Relaxed structures from a DFT study of these cases:
- tricarbonyl(trimethylenemethane)ruthenium adsorbed on a full inhibitor layer of bis(dimethylamino)dimethylsilane (bound by SiMe2(NMe2)2 + H* → SiC4H12N* + C2H7N; 2.0 per nm²) on amorphous TiO2 with 4.1 OH per nm²
- the reaction O-H* + Ru(tmm)(CO)3 → O-Ru(CO)3(tmm·H)* (Ru(tmm)(CO)3 = tricarbonyl(trimethylenemethane)ruthenium) at a full inhibitor layer of bis(dimethylamino)dimethylsilane (bound by SiMe2(NMe2)2 + H* → SiC4H12N* + C2H7N; 2.0 per nm²) on amorphous TiO2 with 4.1 OH per nm²
- the reaction Ru(tmm)(CO)3 → Ru(tmm)(CO)2* + CO (Ru(tmm)(CO)3 = tricarbonyl(trimethylenemethane)ruthenium) at a full inhibitor layer of bis(dimethylamino)dimethylsilane (bound by SiMe2(NMe2)2 + H* → SiC4H12N* + C2H7N; 2.0 per nm²) on amorphous TiO2 with 4.1 OH per nm²
- the reaction [C4H12NSi]* + Ru(tmm)(CO)3 → [C4H12NSi]Ru(tmm)(CO)2* + CO (Ru(tmm)(CO)3 = tricarbonyl(trimethylenemethane)ruthenium) at a full inhibitor layer of bis(dimethylamino)dimethylsilane (bound by SiMe2(NMe2)2 + H* → SiC4H12N* + C2H7N; 2.0 per nm²) on amorphous TiO2 with 4.1 OH per nm²
- tricarbonyl(trimethylenemethane)ruthenium adsorbed on a full inhibitor layer of bis(dimethylamino)dimethylsilane (bound by SiMe2(NMe2)2 + H* → SiC4H12N* + C2H7N; 2.0 per nm²), less one molecule per cell, on amorphous TiO2 with 4.1 OH per nm²
- the reaction O-H* + Ru(tmm)(CO)3 → O-Ru(CO)3(tmm·H)* (Ru(tmm)(CO)3 = tricarbonyl(trimethylenemethane)ruthenium) at a full inhibitor layer of bis(dimethylamino)dimethylsilane (bound by SiMe2(NMe2)2 + H* → SiC4H12N* + C2H7N; 2.0 per nm²), less one molecule per cell, on amorphous TiO2 with 4.1 OH per nm²
- the reaction Ru(tmm)(CO)3 → Ru(tmm)(CO)2* + CO (Ru(tmm)(CO)3 = tricarbonyl(trimethylenemethane)ruthenium) at a full inhibitor layer of bis(dimethylamino)dimethylsilane (bound by SiMe2(NMe2)2 + H* → SiC4H12N* + C2H7N; 2.0 per nm²), less one molecule per cell, on amorphous TiO2 with 4.1 OH per nm²
- the reaction [C4H12NSi]* + Ru(tmm)(CO)3 → [C4H12NSi]Ru(tmm)(CO)2* + CO (Ru(tmm)(CO)3 = tricarbonyl(trimethylenemethane)ruthenium) at a full inhibitor layer of bis(dimethylamino)dimethylsilane (bound by SiMe2(NMe2)2 + H* → SiC4H12N* + C2H7N; 2.0 per nm²), less one molecule per cell, on amorphous TiO2 with 4.1 OH per nm²

They can include metastable forms and reference structures, such as a clean host or a free molecule. Learned potentials proposed many of the starting structures, and made any amorphous part.

A slab (C12H39N3O75Si3Ti36), relaxed in r2SCAN+rVV10 with the first 47 atoms held:
168
Lattice="13 0 0 -6.5 11.2583 0 0 0 30" pbc="T T F"
O 7.145 3.862 6
O -3.152 5.491 6.403
O 4.19 3.112 6.476
O 3.922 0.177 6.751
Ti 8.773 4.061 6.781
O -2.293 8.465 6.923
O 9.6 2.466 7.042
Ti 5.65 3.967 7.07
Ti -2.344 6.75 7.475
Ti 3.905 1.723 7.724
O 5.365 5.664 7.66
Ti -2.189 10.043 7.885
O -0.652 6.258 7.987
Ti 9.406 1.253 8.396
O 8.118 4.448 8.43
O 4.618 8.38 8.356
O 4.009 11.092 8.418
O 5.609 2.754 8.466
O 7.615 0.843 8.588
O 2.293 1.978 8.579
O -0.467 9.516 8.633
O -3.709 9.711 8.83
Ti 5.281 6.845 9.042
O 4.681 0.531 9.054
O -3.212 6.684 9.059
O 7.301 7.459 9.077
O 1.489 4.777 9.332
O 6.505 10.214 9.357
Ti 4.756 9.804 9.48
Ti 6.247 1.338 9.596
Ti 8.244 5.801 9.605
Ti 0.101 5.889 9.558
Ti -5.105 9.102 9.731
O 9.809 2.031 9.945
O 3.756 6.204 9.909
Ti 1.299 1.832 10.098
Ti 0.307 9.35 10.187
O 2.165 9.78 10.227
O -0.526 1.768 10.281
O 6.402 5.481 10.282
O 0.693 7.411 10.531
Ti 2.87 4.807 10.566
O -1.097 5.112 10.661
O 4.293 3.589 10.766
O 5.373 8.192 10.752
O -0.17 11.157 10.923
O 1.778 0.325 10.963
O 6.78 2.579 11.061
Ti 10.989 1.42 11.197
O 8.898 5.031 11.153
O 1.805 3.087 11.333
O -1.364 8.974 11.319
O 4.393 10.724 11.268
Ti 5.805 4.262 11.445
O -4.412 8.731 11.416
Ti -2.456 4.942 11.83
Ti 2.671 10.135 11.951
O 8.767 0.713 12.147
O 10.697 3.05 12.148
O 1.957 5.509 12.11
Ti 1.506 7.304 12.31
Ti -2.87 8.57 12.301
O 4.692 5.598 12.383
Ti 5.078 7.515 12.368
O 3.127 8.119 12.368
O 0.948 9.335 12.429
O -2.458 6.764 12.504
Ti 2.163 0.098 12.725
Ti 7.436 1.828 12.66
Ti -0.74 10.374 12.677
O -2.703 10.565 12.754
O 6.812 7.002 12.975
O 11.929 1.197 13.1
Ti 1.856 3.431 13.199
O 6.336 3.881 13.306
O 6.239 0.75 13.46
O 5.45 8.967 13.516
O 2.137 1.67 13.567
O -5.593 10.347 13.561
O -2.221 4.753 13.784
Ti -1.464 3.001 13.881
H 0.215 5.941 13.946
O 0.484 6.873 13.875
O 0.251 3.693 13.961
O -3.781 8.211 14.025
Ti 7.31 8.372 14.009
O 3.521 10.537 14.007
Ti 5.461 10.827 13.964
O 8.38 2.582 14.108
O -1.042 9.227 14.102
O 3.222 4.032 14.244
Ti 4.763 4.949 14.209
Ti -2.982 6.441 14.386
O 4.359 6.658 14.724
H 7.079 0.339 14.983
Ti 7.469 4.137 15.023
O 8.487 5.602 14.992
O 1.482 8.833 15.324
O 10.778 2.429 15.394
Ti -0.301 8.194 15.416
H -2.81 10.586 15.414
O -1.764 6.931 15.518
O 7.854 0.316 15.576
Ti 2.727 10.051 15.593
H 2.952 0.917 15.701
O 5.866 4.62 15.671
O 6.772 8.028 15.693
O 5.929 11.143 15.657
Ti 9.046 1.859 15.77
H 1.186 2.353 16.143
H 2.125 5.786 16.212
Ti 5.063 7.578 16.158
C -3.288 11.225 16.166
H -0.086 4.805 16.429
O 4.035 9.038 16.394
O 8.152 3.173 16.523
H -3.569 8.662 16.717
N -4.462 10.57 16.722
O 9.803 0.347 16.831
Si 0.531 0.086 16.922
H 3.961 0.156 16.947
H 10.766 0.315 16.909
H 2.491 7.307 17.035
O -0.666 9.024 17.014
C 0.757 1.926 17.052
C 1.92 6.387 17.104
H -0.209 2.408 17.212
N 0.487 6.684 17.187
C -0.249 5.419 17.319
H -1.317 5.592 17.419
C -4.11 9.332 17.395
O 5.078 6.721 17.722
H -4.997 8.809 17.743
H 1.417 2.179 17.885
H 2.265 5.825 17.981
H 8.656 6.481 18.042
H 5.915 3.713 18.147
H 7.866 4.903 18.092
H 0.111 4.853 18.188
Si -0.046 8.06 18.193
H -3.447 9.53 18.25
H 5.852 9.622 18.31
H 2.221 9.11 18.398
C 6.189 10.652 18.438
H 4.213 3.977 18.484
C 8.225 5.722 18.713
H 5.313 11.242 18.724
C 5.222 4.143 18.871
H -2.266 7.22 18.88
Si 5.518 5.959 19.129
C 1.382 8.871 19.056
H 9.035 5.33 19.342
H -6.115 10.678 19.281
C -1.365 7.555 19.395
N 7.157 6.26 19.533
H 1.041 9.807 19.507
H 5.323 3.596 19.812
H 8.067 8.136 19.929
H 1.771 8.237 19.857
H -1.64 8.41 20.019
H -1.029 6.753 20.057
H 3.391 6.34 20.283
C 7.614 7.28 20.45
C 4.422 6.651 20.469
H 4.434 7.743 20.483
H 8.379 6.873 21.125
H 6.792 7.654 21.06
H 4.703 6.29 21.46

A slab (C19H45N3O78RuSi3Ti36), relaxed in r2SCAN+rVV10 with the first 47 atoms held:
185
Lattice="13 0 0 -6.5 11.2583 0 0 0 30" pbc="T T F"
O 7.145 3.862 6
O -3.152 5.491 6.403
O 4.19 3.112 6.476
O 3.922 0.177 6.751
Ti 8.773 4.061 6.781
O -2.293 8.465 6.923
O 9.6 2.466 7.042
Ti 5.65 3.967 7.07
Ti -2.344 6.75 7.475
Ti 3.905 1.723 7.724
O 5.365 5.664 7.66
Ti -2.189 10.043 7.885
O -0.652 6.258 7.987
Ti 9.406 1.253 8.396
O 8.118 4.448 8.43
O 4.618 8.38 8.356
O 4.009 11.092 8.418
O 5.609 2.754 8.466
O 7.615 0.843 8.588
O 2.293 1.978 8.579
O -0.467 9.516 8.633
O -3.709 9.711 8.83
Ti 5.281 6.845 9.042
O 4.681 0.531 9.054
O -3.212 6.684 9.059
O 7.301 7.459 9.077
O 1.489 4.777 9.332
O 6.505 10.214 9.357
Ti 4.756 9.804 9.48
Ti 6.247 1.338 9.596
Ti 8.244 5.801 9.605
Ti 0.101 5.889 9.558
Ti -5.105 9.102 9.731
O 9.809 2.031 9.945
O 3.756 6.204 9.909
Ti 1.299 1.832 10.098
Ti 0.307 9.35 10.187
O 2.165 9.78 10.227
O -0.526 1.768 10.281
O 6.402 5.481 10.282
O 0.693 7.411 10.531
Ti 2.87 4.807 10.566
O -1.097 5.112 10.661
O 4.293 3.589 10.766
O 5.373 8.192 10.752
O -0.17 11.157 10.923
O 1.778 0.325 10.963
O 6.783 2.57 11.098
Ti 10.985 1.42 11.193
O 8.89 5.04 11.159
O 1.811 3.093 11.318
O -1.363 8.979 11.318
O 4.393 10.724 11.264
Ti 5.81 4.248 11.444
O -4.393 8.722 11.406
Ti -2.461 4.956 11.826
Ti 2.663 10.153 11.953
O 10.669 3.058 12.137
O 1.942 5.508 12.105
O 8.778 0.736 12.164
Ti 1.495 7.303 12.306
O 3.115 8.114 12.347
Ti -2.857 8.575 12.31
O 4.668 5.579 12.375
Ti 5.044 7.502 12.353
O 0.948 9.342 12.432
O -2.452 6.767 12.511
Ti 2.154 0.091 12.728
Ti 7.474 1.866 12.732
Ti -0.732 10.389 12.681
O -2.7 10.579 12.773
O 6.784 6.954 12.965
O 11.9 1.205 13.084
Ti 1.816 3.439 13.178
O 6.317 3.866 13.335
O 6.292 0.74 13.492
O 2.05 1.672 13.54
O 5.431 8.937 13.5
O -5.638 10.308 13.464
O -2.253 4.751 13.781
Ti -1.513 3.006 13.866
O 0.198 3.716 13.912
H 0.195 5.929 13.931
O 0.467 6.86 13.866
Ti 5.479 10.824 13.912
O -3.821 8.185 14.007
Ti 7.276 8.335 13.969
O 3.536 10.507 13.957
O -1.053 9.215 14.089
O 8.375 2.583 14.228
O 3.181 4.011 14.242
Ti 4.708 4.961 14.201
Ti -3.019 6.434 14.39
O 4.281 6.662 14.708
H 7.166 0.393 15.023
Ti 7.397 4.128 15.044
O 8.496 5.536 15.045
O 1.492 8.833 15.291
H 4.171 0.425 15.392
O 10.728 2.448 15.395
Ti -0.293 8.173 15.392
O -1.801 6.953 15.501
Ti 2.764 10.025 15.543
O 7.939 0.326 15.617
O 6.019 11.236 15.573
H 3.092 1.791 15.692
O 5.815 4.731 15.672
O 6.753 7.999 15.668
Ti 9.062 1.884 15.994
H 1.054 2.782 15.996
H -2.996 9.431 16.001
C 3.42 0.831 16.079
H 2.036 5.649 16.071
Ti 5.058 7.526 16.154
N -4.188 11.15 16.217
H -0.241 4.783 16.307
O 4.088 9.021 16.34
O 7.845 3.108 16.607
Si 0.736 0.4 16.668
C -3.712 9.863 16.702
H 10.887 0.218 16.814
O 9.917 0.253 16.801
H -4.541 9.167 16.814
C 0.731 2.235 16.88
H 2.473 7.163 16.872
H 3.915 1.001 17.042
C 1.878 6.259 16.965
O -0.604 8.976 17.014
H -0.27 2.581 17.133
N 0.458 6.61 17.082
C -0.328 5.379 17.218
H -1.379 5.601 17.38
H 7.438 6.014 17.518
H 8.625 7.316 17.505
H 1.405 2.506 17.698
H -3.2 9.96 17.673
H 0.349 11.135 17.662
H 2.231 5.69 17.833
O 5.032 6.785 17.802
C 10.071 2.739 17.981
O 4.223 3.639 18.045
H 0.048 4.778 18.054
C 5.317 3.32 18.183
C 8.074 6.627 18.155
Si -0.006 7.956 18.159
H 6.668 9.76 18.177
H 2.245 9.015 18.347
C 6.717 10.848 18.254
H 5.246 0.3 18.431
C 6.319 0.435 18.419
Ru 7.005 2.576 18.642
H 8.811 5.97 18.632
H 5.74 11.201 18.594
O 10.727 3.198 18.778
H 8.973 0.425 18.897
H -2.253 7.207 18.851
C 1.498 8.596 19.025
H -5.561 11.088 19.041
N 7.285 7.339 19.143
H 4.419 9.32 19.149
Si 5.581 7.138 19.323
C -1.328 7.477 19.361
C 6.97 0.776 19.639
C 8.375 1.021 19.576
H 1.984 7.776 19.562
C 7.755 3.95 19.687
H -4.239 8.738 19.691
H 1.239 9.367 19.752
H -1.027 6.64 19.996
H -1.547 8.327 20.012
C 4.819 8.722 19.969
C 8.106 7.982 20.147
H 5.396 4.806 20.267
H 8.877 1.378 20.468
H 5.155 1.625 20.48
C 6.236 1.701 20.457
H 3.92 5.748 20.489
C 5.013 5.799 20.491
H 5.536 9.347 20.504
O 8.16 4.571 20.572
H 8.746 7.259 20.669
H 3.997 8.503 20.653
H 7.491 8.485 20.894
H 6.695 2.079 21.364
H 5.328 6.056 21.507

A slab (C18H45N3O77RuSi3Ti36), relaxed in r2SCAN+rVV10 with the first 47 atoms held:
183
Lattice="13 0 0 -6.5 11.2583 0 0 0 30" pbc="T T F"
O 7.145 3.862 6
O -3.152 5.491 6.403
O 4.19 3.112 6.476
O 3.922 0.177 6.751
Ti 8.773 4.061 6.781
O -2.293 8.465 6.923
O 9.6 2.466 7.042
Ti 5.65 3.967 7.07
Ti -2.344 6.75 7.475
Ti 3.905 1.723 7.724
O 5.365 5.664 7.66
Ti -2.189 10.043 7.885
O -0.652 6.258 7.987
Ti 9.406 1.253 8.396
O 8.118 4.448 8.43
O 4.618 8.38 8.356
O 4.009 11.092 8.418
O 5.609 2.754 8.466
O 7.615 0.843 8.588
O 2.293 1.978 8.579
O -0.467 9.516 8.633
O -3.709 9.711 8.83
Ti 5.281 6.845 9.042
O 4.681 0.531 9.054
O -3.212 6.684 9.059
O 7.301 7.459 9.077
O 1.489 4.777 9.332
O 6.505 10.214 9.357
Ti 4.756 9.804 9.48
Ti 6.247 1.338 9.596
Ti 8.244 5.801 9.605
Ti 0.101 5.889 9.558
Ti -5.105 9.102 9.731
O 9.809 2.031 9.945
O 3.756 6.204 9.909
Ti 1.299 1.832 10.098
Ti 0.307 9.35 10.187
O 2.165 9.78 10.227
O -0.526 1.768 10.281
O 6.402 5.481 10.282
O 0.693 7.411 10.531
Ti 2.87 4.807 10.566
O -1.097 5.112 10.661
O 4.293 3.589 10.766
O 5.373 8.192 10.752
O -0.17 11.157 10.923
O 1.778 0.325 10.963
O 6.775 2.581 11.074
Ti 10.989 1.421 11.194
O 8.897 5.04 11.157
O 1.806 3.095 11.317
O -1.363 8.977 11.331
O 4.393 10.727 11.265
O -4.42 8.693 11.404
Ti 5.804 4.263 11.451
Ti -2.456 4.945 11.829
Ti 2.664 10.145 11.953
O 1.945 5.502 12.109
O 8.761 0.718 12.161
O 10.676 3.053 12.151
Ti 1.494 7.303 12.31
Ti -2.881 8.558 12.289
O 4.668 5.582 12.395
Ti 5.052 7.503 12.352
O 3.12 8.104 12.361
O 0.951 9.332 12.428
O -2.44 6.761 12.508
Ti 2.161 0.101 12.736
Ti 7.431 1.841 12.683
Ti -0.745 10.367 12.692
O -2.713 10.54 12.785
O 6.788 6.95 12.965
O 11.912 1.205 13.086
Ti 1.836 3.457 13.181
O 6.34 3.875 13.325
O 6.236 0.756 13.464
O 2.095 1.69 13.529
O 5.443 8.935 13.499
O -5.626 10.312 13.469
O -2.228 4.755 13.787
Ti -1.489 3.003 13.882
O 0.223 3.706 13.938
H 0.181 5.929 13.923
O 0.461 6.858 13.863
Ti 5.49 10.824 13.917
O -3.805 8.182 13.994
Ti 7.287 8.334 13.961
O 3.549 10.502 13.965
O -0.983 9.268 14.148
O 8.362 2.564 14.168
O 3.205 4.031 14.243
Ti 4.745 4.951 14.223
Ti -2.993 6.438 14.39
O 4.346 6.639 14.779
H 7.118 0.295 14.962
O 8.496 5.558 15.021
Ti 7.448 4.119 15.053
O 1.547 8.763 15.302
H 4.117 0.841 15.38
O 10.737 2.453 15.403
Ti -0.259 8.168 15.431
O 7.91 0.259 15.533
O -1.786 6.976 15.504
Ti 2.778 9.996 15.548
O 6.024 11.24 15.575
O 5.863 4.642 15.689
O 6.79 8.024 15.669
Ti 9.042 1.826 15.822
H -2.831 9.748 15.777
H 2.956 2.063 15.897
C 3.362 1.085 16.138
H 0.774 2.834 16.149
H 1.967 5.548 16.101
N 2.327 0.057 16.168
Ti 5.105 7.553 16.2
H -0.349 4.8 16.389
O 4.118 9.038 16.37
H -4.355 9.247 16.513
C -3.592 10.023 16.508
O 8.062 3.104 16.609
Si 0.726 0.404 16.69
O 9.895 0.296 16.757
H 10.865 0.279 16.774
H 2.487 7.063 16.844
C 0.568 2.216 17.023
C 1.858 6.188 16.982
O -0.539 8.991 17.042
H 3.876 1.154 17.105
N 0.456 6.603 17.124
C -0.385 5.41 17.294
H -0.442 2.452 17.365
H -1.422 5.682 17.474
H 7.562 6.173 17.493
H -3.108 10.042 17.497
H -4.301 7.519 17.597
H 0.533 11.207 17.682
H 1.275 2.506 17.806
O 5.128 6.815 17.843
H 2.211 5.628 17.856
O 4.373 3.692 18.125
H -0.02 4.802 18.129
H 6.858 9.624 18.089
C 5.476 3.38 18.23
C 8.175 6.752 18.182
Si 0.07 7.982 18.193
C 6.802 10.707 18.217
H 2.375 8.931 18.277
H 5.432 0.341 18.474
C 6.504 0.494 18.451
H 8.936 6.081 18.597
H 5.796 10.949 18.566
Ru 7.163 2.636 18.671
H 9.172 0.574 18.87
H -2.176 7.323 18.98
C 1.619 8.598 18.99
H -5.503 10.978 19.019
N 7.365 7.344 19.226
H 4.449 9.295 19.236
Si 5.663 7.135 19.38
C -1.227 7.58 19.449
C 8.566 1.121 19.582
H 2.073 7.79 19.573
C 7.17 0.837 19.663
C 7.965 4.007 19.68
H 1.412 9.426 19.669
H -4.246 8.8 19.855
C 4.883 8.705 20.044
H -0.932 6.758 20.105
H -1.397 8.461 20.074
H 5.562 4.809 20.342
C 8.161 7.966 20.261
H 9.071 1.479 20.472
H 5.348 1.659 20.527
C 6.428 1.754 20.489
O 8.413 4.636 20.538
H 4.022 5.662 20.483
C 5.108 5.779 20.532
H 5.606 9.341 20.556
H -4.141 7.251 20.714
H 4.084 8.474 20.752
H 7.531 8.364 21.057
H 6.891 2.137 21.392
H 5.361 6.071 21.556

A slab (C19H45N3O78RuSi3Ti36), relaxed in r2SCAN+rVV10 with the first 47 atoms held:
185
Lattice="13 0 0 -6.5 11.2583 0 0 0 30" pbc="T T F"
O 7.145 3.862 6
O -3.152 5.491 6.403
O 4.19 3.112 6.476
O 3.922 0.177 6.751
Ti 8.773 4.061 6.781
O -2.293 8.465 6.923
O 9.6 2.466 7.042
Ti 5.65 3.967 7.069
Ti -2.344 6.75 7.475
Ti 3.905 1.723 7.724
O 5.365 5.664 7.66
Ti -2.189 10.043 7.885
O -0.652 6.258 7.987
Ti 9.406 1.253 8.396
O 8.118 4.448 8.43
O 4.618 8.38 8.356
O 4.009 11.092 8.418
O 5.609 2.754 8.466
O 7.615 0.843 8.588
O 2.293 1.978 8.579
O -0.467 9.516 8.633
O -3.709 9.711 8.83
Ti 5.281 6.845 9.042
O 4.681 0.531 9.054
O -3.212 6.684 9.059
O 7.301 7.459 9.077
O 1.489 4.777 9.332
O 6.505 10.214 9.357
Ti 4.756 9.804 9.48
Ti 6.247 1.338 9.596
Ti 8.244 5.801 9.605
Ti 0.101 5.889 9.558
Ti -5.105 9.102 9.731
O 9.809 2.031 9.945
O 3.756 6.204 9.909
Ti 1.299 1.832 10.098
Ti 0.307 9.35 10.187
O 2.165 9.78 10.227
O -0.526 1.768 10.281
O 6.402 5.481 10.282
O 0.693 7.411 10.531
Ti 2.87 4.807 10.566
O -1.097 5.112 10.661
O 4.293 3.589 10.766
O 5.373 8.192 10.752
O -0.17 11.157 10.923
O 1.778 0.325 10.963
O 6.783 2.583 11.057
Ti 10.989 1.419 11.197
O 8.901 5.033 11.154
O 1.804 3.088 11.331
O -1.364 8.973 11.324
O 4.394 10.723 11.265
Ti 5.804 4.262 11.444
O -4.421 8.723 11.415
Ti -2.453 4.941 11.832
Ti 2.674 10.13 11.953
O 8.769 0.704 12.148
O 1.957 5.508 12.111
O 10.696 3.049 12.153
Ti 1.504 7.305 12.312
Ti -2.88 8.567 12.297
O 4.688 5.607 12.383
Ti 5.079 7.523 12.369
O 3.13 8.116 12.37
O 0.951 9.332 12.428
O -2.456 6.764 12.504
Ti 2.163 0.094 12.727
Ti 7.435 1.821 12.652
Ti -0.743 10.369 12.681
O -2.706 10.553 12.755
O 6.807 6.99 12.996
O 11.933 1.197 13.098
Ti 1.86 3.434 13.198
O 6.326 3.882 13.304
O 6.227 0.756 13.45
O 5.465 8.968 13.513
O 2.147 1.672 13.556
O -5.584 10.342 13.574
O -2.2 4.758 13.787
Ti -1.465 2.997 13.884
H 0.2 5.946 13.94
O 0.473 6.876 13.869
O 0.255 3.683 13.961
O -3.786 8.207 14.023
Ti 7.302 8.36 14.03
O 3.537 10.519 14.007
Ti 5.471 10.831 13.969
O 8.379 2.582 14.089
O -1.017 9.254 14.128
O 3.229 4.032 14.25
Ti 4.761 4.964 14.203
Ti -2.969 6.445 14.387
O 4.338 6.665 14.747
H 7.086 0.312 14.939
Ti 7.472 4.14 15.003
O 8.511 5.592 14.997
O 1.512 8.801 15.324
O 10.76 2.421 15.388
Ti -0.285 8.201 15.434
H -2.858 10.558 15.371
O 7.869 0.287 15.52
O -1.764 6.958 15.523
H 2.949 0.912 15.649
Ti 2.745 10.028 15.594
O 5.887 4.678 15.656
O 6.756 8.004 15.716
O 5.934 11.163 15.655
Ti 9.029 1.838 15.76
H 1.235 2.392 16.092
C -3.299 11.224 16.123
H 2.047 5.722 16.176
Ti 5.055 7.538 16.2
O 4.056 9.015 16.41
O 8.12 3.151 16.497
H -0.195 4.808 16.458
N -4.467 10.607 16.734
O 9.773 0.329 16.837
H -3.619 8.677 16.761
Si 0.536 0.146 16.917
H 3.978 0.154 16.875
H 10.726 0.309 16.995
C 0.787 1.984 16.999
H 2.483 7.222 17.006
O -0.606 9.047 17.031
H -0.176 2.479 17.142
C 1.88 6.322 17.076
N 0.461 6.672 17.189
C -0.317 5.434 17.347
C -4.114 9.386 17.435
H -1.376 5.646 17.468
H 4.244 3.974 17.577
H 7.651 6.557 17.656
H 1.436 2.24 17.84
O 5.053 6.689 17.792
H -4.999 8.9 17.837
H 7.738 4.798 17.906
H 2.216 5.738 17.942
H 5.835 3.412 18.073
H 0.039 4.864 18.214
Si -0.004 8.065 18.21
H -3.417 9.598 18.258
H 5.72 9.793 18.311
C 4.931 3.913 18.424
C 7.864 5.765 18.382
H 2.278 9.095 18.377
C 6.168 10.779 18.445
C 6.21 0.675 18.528
H 8.903 5.859 18.699
H 11.867 0.2 18.754
H 9.144 3.359 18.906
H -2.246 7.32 18.919
Si 5.271 5.628 19.042
C 1.483 8.781 19.057
H 4.474 3.296 19.197
O 5.494 0.189 19.251
H -6.127 10.729 19.278
C -1.33 7.629 19.425
H 6.894 7.991 19.427
N 6.976 5.864 19.563
H 1.915 8.043 19.738
H 1.193 9.647 19.656
H 8.465 1.895 19.779
C 8.824 2.915 19.841
H -1.567 8.508 20.031
H -1.021 6.831 20.104
H -2.849 5.22 20.227
H 3.13 5.818 20.217
C 7.16 7.212 20.15
C 4.151 6.144 20.432
H 8.206 7.337 20.436
H 4.137 7.229 20.553
H 6.544 7.329 21.039
C 9.418 3.36 21.059
Ru 7.565 4.291 21.141
C 9.782 4.739 21.125
C 6.026 3.237 21.28
H 4.443 5.692 21.381
O 5.162 2.498 21.49
H -2.838 5.133 22.06
H 8.394 1.852 22.244
C 8.783 2.864 22.249
C 7.114 5.348 22.622
H 9.127 3.225 23.211
O 6.895 5.932 23.592
